Relaxed crystal structures

LuNiC2 (Cm), relaxed in r2SCAN:
{"group": "Cm", "cell": {"a": 7.41, "b": 6.921, "c": 3.706, "beta": 106.2}, "sites": [["Lu", "2a", -0.0146, 0, -0.0137], ["Lu", "2a", 0.5, 0, 0], ["Ni", "4b", 0.1878, 0.2356, 0.6034], ["C", "4b", 0.42, 0.243, 0.4477], ["C", "4b", 0.2662, 0.2504, 0.1398]]}
